Relaxed surfaces of NdNiSiN (P4/nmm)

Miller indices refer to the conventional cell with roughly a = 3.7 Å, c = 8.2 Å. A slab's termination, or an adsorbate's site, needn't be the most stable one. Unless it was free, the lattice is the bulk crystal's, which may come from another functional.

A (001) slab (4 N, 4 Nd, 4 Ni and 4 Si atoms), relaxed in PBEsol:
16
Lattice="3.7209 0 0 0 3.7209 0 0 0 29.8654" pbc="T T F"
N 2.791 2.791 7.774
Nd 0.93 0.93 8.063
Si 2.791 2.791 9.525
Ni 2.791 0.93 10.804
Ni 0.93 2.791 10.804
Si 0.93 0.93 12.077
Nd 2.791 2.791 13.622
N 0.93 0.93 13.838
N 2.791 2.791 16.027
Nd 0.93 0.93 16.244
Si 2.791 2.791 17.789
Ni 2.791 0.93 19.062
Ni 0.93 2.791 19.062
Si 0.93 0.93 20.34
Nd 2.791 2.791 21.803
N 0.93 0.93 22.091

A (111) slab (10 N, 10 Nd, 10 Ni and 10 Si atoms), relaxed in PBEsol:
40
Lattice="5.2622 0 0 2.6311 8.6757 0 0 0 27.28" pbc="T T F"
Si 5.263 0.009 7.834
N 5.262 1.679 8.32
Nd 2.632 1.518 8.355
Ni 3.949 7.154 8.679
Ni 6.576 7.154 8.679
N 2.631 3.744 9.036
Nd 5.262 3.956 9.072
Si 2.631 5.457 9.385
Si 5.262 7.897 10.288
N 2.631 0.939 10.727
Nd 5.262 0.714 10.802
Ni 3.931 6.28 11.091
Ni 6.593 6.28 11.091
N 5.262 3.029 11.414
Nd 2.631 3.246 11.575
Si 5.262 4.698 12.001
Si 2.631 7.086 12.752
Nd 5.262 8.56 13.243
N 5.262 0.099 13.302
Ni 3.945 5.484 13.64
Ni 6.579 5.484 13.64
N 2.631 2.193 13.978
Nd 5.262 2.408 14.037
Si 2.631 3.882 14.528
Si 5.262 6.269 15.279
Nd 2.631 7.722 15.705
N 5.262 7.938 15.866
Ni 3.931 4.688 16.189
Ni 6.593 4.688 16.189
Nd 2.631 1.578 16.478
N 5.262 1.353 16.553
Si 5.262 3.071 16.992
Si 2.631 5.511 17.895
Nd 5.262 7.011 18.208
N 2.631 7.224 18.244
Ni 1.314 3.814 18.601
Ni 3.948 3.814 18.601
Nd 5.261 0.774 18.925
N 2.631 0.613 18.96
Si 2.63 2.284 19.446

A (101) slab (8 N, 8 Nd, 8 Ni and 8 Si atoms), relaxed in PBEsol:
32
Lattice="3.7209 0 0 0 9.0659 0 0 0 28.4691" pbc="T T F"
Nd 0.93 2.275 7.996
Ni 0.93 8.023 8.535
Si 2.791 0.026 8.737
N 0.93 4.293 8.946
Si 0.93 5.951 9.395
N 2.791 1.681 9.456
Ni 2.791 7.129 9.974
Nd 2.791 3.87 10.569
Nd 0.93 0.665 11.161
Ni 0.93 6.393 11.666
N 0.93 2.849 12.176
Si 2.791 7.549 12.197
N 2.791 0.092 12.922
Si 0.93 4.463 12.879
Ni 2.791 5.635 13.375
Nd 2.791 2.284 13.946
Nd 0.93 8.212 14.523
Ni 0.93 4.861 15.094
N 0.93 1.338 15.547
Si 2.791 6.032 15.59
Si 0.93 2.947 16.272
N 2.791 7.647 16.294
Ni 2.791 4.103 16.803
Nd 2.791 0.765 17.308
Nd 0.93 6.626 17.9
Ni 0.93 3.366 18.495
N 0.93 8.814 19.013
Si 2.791 4.545 19.074
N 2.791 6.203 19.523
Si 0.93 1.403 19.732
Ni 2.791 2.473 19.934
Nd 2.791 8.221 20.473

A (110) slab (16 N, 16 Nd, 16 Ni and 16 Si atoms), relaxed in PBEsol:
64
Lattice="5.2622 0 0 0 16.5342 0 0 0 26.0443" pbc="T T F"
Ni 1.316 0 7.833
Ni 3.947 0 7.833
Si 0 1.284 9.047
Si 2.631 15.25 9.047
N 2.631 5.178 9.107
Si 2.631 6.908 9.104
Si 0 9.627 9.104
N 0 11.357 9.107
Nd 2.631 2.811 9.154
N 0 3.02 9.18
Nd 0 5.349 9.173
Nd 2.631 11.185 9.173
N 2.631 13.514 9.18
Nd 0 13.723 9.154
Ni 1.316 8.267 10.238
Ni 3.947 8.267 10.238
Ni 1.316 0 10.394
Ni 3.947 0 10.394
N 2.631 3.021 11.647
N 0 5.243 11.596
Si 0 7.034 11.633
Si 2.631 9.5 11.633
N 2.631 11.291 11.596
N 0 13.513 11.647
Si 2.631 1.244 11.737
Nd 0 2.771 11.745
Nd 2.631 5.457 11.74
Nd 0 11.077 11.74
Nd 2.631 13.763 11.745
Si 0 15.29 11.737
Ni 1.316 8.267 12.974
Ni 3.947 8.267 12.974
Ni 1.316 0 13.07
Ni 3.947 0 13.07
Nd 2.631 2.81 14.304
Nd 0 5.496 14.299
Si 2.631 7.023 14.307
Si 0 9.511 14.307
Nd 2.631 11.038 14.299
Nd 0 13.724 14.304
Si 0 1.233 14.411
N 0 3.024 14.449
N 2.631 5.246 14.398
N 0 11.288 14.398
N 2.631 13.51 14.449
Si 2.631 15.301 14.411
Ni 1.316 8.267 15.65
Ni 3.947 8.267 15.65
Ni 1.316 0 15.806
Ni 3.947 0 15.806
Si 2.631 1.359 16.94
Nd 0 2.918 16.871
N 2.631 3.09 16.937
N 0 5.247 16.865
Nd 2.631 5.456 16.89
Nd 0 11.078 16.89
N 2.631 11.287 16.865
N 0 13.445 16.937
Nd 2.631 13.616 16.871
Si 0 15.175 16.94
Si 0 6.983 16.998
Si 2.631 9.551 16.998
Ni 1.316 8.267 18.212
Ni 3.947 8.267 18.212
